Relaxed structures: P63/mmc Re(10-10) on C2/m In2Si2O7(110)

6 cells of Re(10-10) on 3 of In2Si2O7(110), with [1-213] along [1-10]; the film is strained by +4.1% and −0.4% in the plane and −0.8% along its normal. The learned potential PET-MAD placed the film on the substrate, for up to three pairs of terminations. DFT then relaxed up to 6 Å on each side of the interface, with the rest of the substrate held and the rest of the film rigid, and the same atoms of each slab alone.

The interface (In24O84Re60Si24), relaxed in r2SCAN+rVV10:
192
Lattice="-0.7343 5.3919 0 -14.1124 0 0 0 0 44.8" pbc="T T F"
O -9.827 2.636 6.66
O -5.123 2.636 6.66
O -0.419 2.636 6.66
O -11.467 0.377 6.882
O -6.763 0.377 6.882
O -2.059 0.377 6.882
In -13.142 4 7.346
In -8.437 4 7.346
In -3.733 4 7.346
Si -10.723 1.642 7.599
Si -6.019 1.642 7.599
Si -1.315 1.642 7.599
O -11.825 2.641 8.353
O -7.121 2.641 8.353
O -2.417 2.641 8.353
O -9.761 1.056 8.781
O -5.056 1.056 8.781
O -0.352 1.056 8.781
O -13.801 4.264 9.306
O -9.097 4.264 9.306
O -4.393 4.264 9.306
Si -13.943 0.081 9.961
Si -9.239 0.081 9.961
Si -4.534 0.081 9.961
In -12.347 2.989 10.418
In -7.643 2.989 10.418
In -2.938 2.989 10.418
O -11.241 4.825 10.747
O -6.537 4.825 10.747
O -1.833 4.825 10.747
O -13.046 1.05 10.921
O -8.342 1.05 10.921
O -3.638 1.05 10.921
O -10.926 2.233 11.971
O -6.222 2.233 11.971
O -1.518 2.233 11.971
O -13.514 3.912 11.978
O -8.81 3.912 11.978
O -4.106 3.912 11.978
In -11.611 0.275 12.406
In -6.907 0.275 12.406
In -2.203 0.275 12.406
Si -10.004 3.252 12.856
Si -5.3 3.252 12.856
Si -0.596 3.252 12.856
O -10.926 4.385 13.589
O -6.222 4.385 13.589
O -1.518 4.385 13.589
O -13.963 2.394 13.998
O -9.259 2.394 13.998
O -4.555 2.394 13.998
O -12.296 0.402 14.408
O -7.592 0.402 14.408
O -2.888 0.402 14.408
Si -13.218 1.535 15.14
Si -8.514 1.535 15.14
Si -3.81 1.535 15.14
In -11.611 4.512 15.591
In -6.907 4.512 15.591
In -2.203 4.512 15.591
O -9.708 0.875 16.019
O -5.004 0.875 16.019
O -0.3 0.875 16.019
O -12.296 2.554 16.026
O -7.592 2.554 16.026
O -2.888 2.554 16.026
O -12.045 0.02 17.157
O -7.341 0.02 17.157
O -2.637 0.02 17.157
O -10.192 3.732 17.151
O -5.488 3.732 17.151
O -0.784 3.732 17.151
In -10.877 1.774 17.585
In -6.173 1.774 17.585
In -1.468 1.774 17.585
Si -13.974 4.751 18.036
Si -9.27 4.751 18.036
Si -4.566 4.751 18.036
O -14.162 0.493 18.768
O -9.458 0.493 18.768
O -4.754 0.493 18.768
O -13.229 3.893 19.178
O -8.525 3.893 19.178
O -3.821 3.893 19.178
O -11.562 1.901 19.587
O -6.857 1.901 19.587
O -2.153 1.901 19.587
Si -12.484 3.034 20.32
Si -7.78 3.034 20.32
Si -3.075 3.034 20.32
In -10.143 0.619 20.77
In -5.438 0.619 20.77
In -0.734 0.619 20.77
O -13.678 2.374 21.198
O -8.974 2.374 21.198
O -4.27 2.374 21.198
O -11.562 4.053 21.205
O -6.857 4.053 21.205
O -2.153 4.053 21.205
O -4.749 5.256 22.18
O -6.624 1.552 22.305
O -11.275 1.444 22.445
O -1.885 1.49 22.399
O -9.438 5.26 22.389
O -14.145 5.237 22.464
In -5.415 3.307 22.67
In -10.154 3.287 22.763
In -0.686 3.253 22.778
Si -3.157 0.835 23.175
Si -7.827 0.965 23.226
Si -12.491 0.862 23.37
O -4.104 1.942 23.914
O -8.757 2.096 23.949
O -13.395 2.065 23.999
O -3.319 5.135 24.231
O -7.022 0.321 24.483
O -6.227 3.572 24.558
O -11.862 0.086 24.674
O -10.803 3.558 24.73
O -1.385 3.358 24.755
Si -2.492 4.372 25.363
Si -7.008 4.679 25.451
Si -11.584 4.651 25.64
In -5.139 2.211 25.792
In -9.446 2.283 26.014
In -14.12 2.245 26.075
O -0.977 0.049 26.291
O -3.526 3.514 26.255
O -5.2 0.047 26.391
O -8.104 3.978 26.39
O -9.778 0.174 26.472
O -12.439 3.844 26.786
Re -5.869 1.191 28.178
Re -3.636 3.039 28.247
Re -8.754 4.837 28.181
Re -12.907 1.199 28.348
Re -10.912 3.013 28.267
Re -1.719 5.001 28.267
Re -10.38 0.413 28.921
Re -13.285 4.055 28.927
Re -3.368 0.447 29.013
Re -8.314 2.168 28.953
Re -1.247 2.285 28.971
Re -6.198 3.928 28.962
Re -14.002 0.34 30.537
Re -6.907 0.336 30.469
Re -11.844 2.167 30.528
Re -4.835 2.183 30.492
Re -9.734 3.969 30.471
Re -2.709 3.942 30.55
Re -9.39 1.261 31.267
Re -2.352 1.29 31.288
Re -14.331 3.102 31.284
Re -7.303 3.071 31.279
Re -12.222 4.889 31.253
Re -5.19 4.875 31.272
Re -8.699 4.87 32.846
Re -12.902 1.266 32.878
Re -5.856 1.258 32.853
Re -10.79 3.062 32.864
Re -3.758 3.063 32.868
Re -1.633 4.849 32.878
Re -10.44 0.381 33.644
Re -3.384 0.381 33.644
Re -8.333 2.178 33.644
Re -1.276 2.178 33.644
Re -13.281 3.976 33.644
Re -6.225 3.976 33.644
Re -13.968 0.382 35.235
Re -6.912 0.382 35.235
Re -11.86 2.18 35.235
Re -4.804 2.18 35.235
Re -9.753 3.977 35.235
Re -2.697 3.977 35.235
Re -9.383 1.284 36.029
Re -2.327 1.284 36.029
Re -14.332 3.081 36.029
Re -7.276 3.081 36.029
Re -12.225 4.879 36.029
Re -5.169 4.879 36.029
Re -12.914 1.284 37.601
Re -5.858 1.284 37.601
Re -10.806 3.082 37.601
Re -3.75 3.082 37.601
Re -8.699 4.879 37.601
Re -1.643 4.879 37.601
Re -10.444 0.385 38.213
Re -3.388 0.385 38.213
Re -8.337 2.182 38.213
Re -1.281 2.182 38.213
Re -13.286 3.979 38.213
Re -6.23 3.979 38.213

The strained slab of P63/mmc Re(10-10) alone (Re60), relaxed in r2SCAN+rVV10:
60
Lattice="-0.7343 5.3919 0 -14.1124 0 0 0 0 23.04" pbc="T T F"
Re -12.884 1.262 6.565
Re -5.828 1.263 6.565
Re -10.777 3.06 6.565
Re -3.72 3.06 6.565
Re -8.669 4.857 6.565
Re -1.613 4.857 6.565
Re -10.408 0.366 7.184
Re -3.352 0.365 7.184
Re -8.3 2.163 7.184
Re -1.244 2.163 7.184
Re -13.249 3.96 7.184
Re -6.193 3.961 7.184
Re -13.934 0.366 8.775
Re -6.878 0.366 8.775
Re -11.827 2.163 8.775
Re -4.771 2.163 8.774
Re -9.72 3.961 8.775
Re -2.664 3.961 8.775
Re -9.353 1.264 9.52
Re -2.297 1.264 9.52
Re -14.302 3.061 9.52
Re -7.246 3.061 9.52
Re -12.195 4.859 9.52
Re -5.139 4.858 9.52
Re -12.883 1.265 11.135
Re -5.827 1.265 11.135
Re -10.775 3.062 11.135
Re -3.719 3.062 11.135
Re -8.668 4.86 11.135
Re -1.612 4.859 11.135
Re -10.408 0.364 11.904
Re -3.352 0.364 11.904
Re -8.301 2.162 11.904
Re -1.245 2.162 11.904
Re -13.25 3.959 11.904
Re -6.194 3.959 11.904
Re -13.936 0.366 13.495
Re -6.88 0.366 13.495
Re -11.829 2.163 13.495
Re -4.772 2.163 13.495
Re -9.721 3.961 13.495
Re -2.665 3.961 13.495
Re -9.352 1.267 14.289
Re -2.295 1.267 14.289
Re -14.301 3.065 14.289
Re -7.244 3.065 14.289
Re -12.193 4.862 14.289
Re -5.137 4.862 14.289
Re -12.882 1.268 15.861
Re -5.826 1.268 15.861
Re -10.775 3.065 15.861
Re -3.719 3.065 15.861
Re -8.667 4.862 15.861
Re -1.611 4.862 15.861
Re -10.413 0.368 16.473
Re -3.357 0.368 16.473
Re -8.305 2.166 16.473
Re -1.249 2.166 16.473
Re -13.254 3.963 16.473
Re -6.198 3.963 16.473
